Relaxed structures: TiCoCu

Biaxial strain was applied to TiCoCu in the (001) plane. Positive strain is tensile. The atoms and the rest of the lattice relaxed, so that the only stress is the imposed one.

TiCoCu (I4mm), +0.8% biaxial strain in the (001) plane, spin-polarized, relaxed in PBEsol (VASP):
{"group": "I4mm", "cell": {"a": 3.057, "c": 7.955}, "sites": [["Co", "2a", 0, 0, 0.6529], ["Cu", "2a", 0, 0, 0.3239], ["Ti", "2a", 0, 0, 0.0021]]}

TiCoCu (I4mm), +0.8% biaxial strain in the (001) plane, spin-polarized, relaxed in r2SCAN (VASP):
{"group": "I4mm", "cell": {"a": 3.092, "c": 8.067}, "sites": [["Co", "2a", 0, 0, 0.6565], ["Cu", "2a", 0, 0, 0.3228], ["Ti", "2a", 0, 0, 0.9996]]}

TiCoCu (I4mm), +1.6% biaxial strain in the (001) plane, spin-polarized, relaxed in PBEsol (VASP):
{"group": "I4mm", "cell": {"a": 3.081, "c": 7.893}, "sites": [["Co", "2a", 0, 0, 0.6534], ["Cu", "2a", 0, 0, 0.3241], ["Ti", "2a", 0, 0, 0.0014]]}

TiCoCu (I4mm), +1.6% biaxial strain in the (001) plane, spin-polarized, relaxed in r2SCAN (VASP):
{"group": "I4mm", "cell": {"a": 3.116, "c": 8.006}, "sites": [["Co", "2a", 0, 0, 0.6569], ["Cu", "2a", 0, 0, 0.323], ["Ti", "2a", 0, 0, 0.999]]}

TiCoCu (I4mm), +2.4% biaxial strain in the (001) plane, spin-polarized, relaxed in PBEsol (VASP):
{"group": "I4mm", "cell": {"a": 3.106, "c": 7.833}, "sites": [["Co", "2a", 0, 0, 0.654], ["Cu", "2a", 0, 0, 0.3243], ["Ti", "2a", 0, 0, 0.0006]]}

TiCoCu (I4mm), +2.4% biaxial strain in the (001) plane, spin-polarized, relaxed in r2SCAN (VASP):
{"group": "I4mm", "cell": {"a": 3.141, "c": 7.948}, "sites": [["Co", "2a", 0, 0, 0.6572], ["Cu", "2a", 0, 0, 0.3232], ["Ti", "2a", 0, 0, 0.9984]]}

TiCoCu (I4mm), +2.4% biaxial strain in the (001) plane, other dimensions held, spin-polarized, relaxed in PBEsol (VASP):
{"group": "I4mm", "cell": {"a": 3.106, "c": 8.022}, "sites": [["Co", "2a", 0, 0, 0.6522], ["Cu", "2a", 0, 0, 0.3242], ["Ti", "2a", 0, 0, 0.0025]]}

TiCoCu (I4mm), +2.4% biaxial strain in the (001) plane, other dimensions held, spin-polarized, relaxed in r2SCAN (VASP):
{"group": "I4mm", "cell": {"a": 3.141, "c": 8.132}, "sites": [["Co", "2a", 0, 0, 0.6564], ["Cu", "2a", 0, 0, 0.3229], ["Ti", "2a", 0, 0, 0.9996]]}
